Relaxed crystal structures

MgZnSi (P4/nmm), relaxed in r2SCAN:
{"group": "P4/nmm", "origin": 2, "cell": {"a": 3.979, "c": 6.547}, "sites": [["Zn", "2a", 0.75, 0.25, 0], ["Si", "2c", 0.25, 0.25, 0.2436], ["Mg", "2c", 0.25, 0.25, 0.6533]]}

MgPd2Be (P4/mmm), relaxed in r2SCAN:
{"group": "P4/mmm", "cell": {"a": 2.859, "c": 6.586}, "sites": [["Mg", "1a", 0, 0, 0], ["Be", "1b", 0, 0, 0.5], ["Pd", "2h", 0.5, 0.5, 0.2878]]}

MgIrCuBe (F-43m), relaxed in r2SCAN:
{"group": "F-43m", "cell": {"a": 5.846}, "sites": [["Be", "4a", 0, 0, 0], ["Mg", "4b", 0.5, 0.5, 0.5], ["Ir", "4c", 0.25, 0.25, 0.25], ["Cu", "4d", 0.75, 0.75, 0.75]]}

MgZnSi (P63mc), relaxed in r2SCAN:
{"group": "P6_3mc", "cell": {"a": 4.154, "c": 6.765}, "sites": [["Mg", "2a", 0, 0, 0], ["Zn", "2b", "1/3", "2/3", 0.3055], ["Si", "2b", "1/3", "2/3", 0.7015]]}

MgZnSi (F-43m), relaxed in r2SCAN:
{"group": "F-43m", "cell": {"a": 6.062}, "sites": [["Zn", "4a", 0, 0, 0], ["Mg", "4b", 0.5, 0.5, 0.5], ["Si", "4c", 0.25, 0.25, 0.25]]}

Mg2Rh2BeZn (P4/mmm), relaxed in r2SCAN:
{"group": "P4/mmm", "cell": {"a": 2.947, "c": 9.78}, "sites": [["Be", "1a", 0, 0, 0], ["Mg", "2g", 0, 0, 0.3006], ["Rh", "2h", 0.5, 0.5, 0.1347], ["Zn", "1d", 0.5, 0.5, 0.5]]}

LiMgRhZn (F-43m), relaxed in PBEsol:
{"group": "F-43m", "cell": {"a": 6.101}, "sites": [["Zn", "4a", 0, 0, 0], ["Mg", "4b", 0.5, 0.5, 0.5], ["Rh", "4c", 0.25, 0.25, 0.25], ["Li", "4d", 0.75, 0.75, 0.75]]}

MgRh2Si (Fm-3m), relaxed in PBEsol:
{"group": "Fm-3m", "cell": {"a": 5.939}, "sites": [["Si", "4a", 0, 0, 0], ["Mg", "4b", 0.5, 0.5, 0.5], ["Rh", "8c", 0.25, 0.25, 0.25]]}

MgCuAs (P63mc), relaxed in r2SCAN:
{"group": "P6_3mc", "cell": {"a": 4.1, "c": 6.744}, "sites": [["Mg", "2a", 0, 0, 0], ["Cu", "2b", "1/3", "2/3", 0.3177], ["As", "2b", "1/3", "2/3", 0.7037]]}
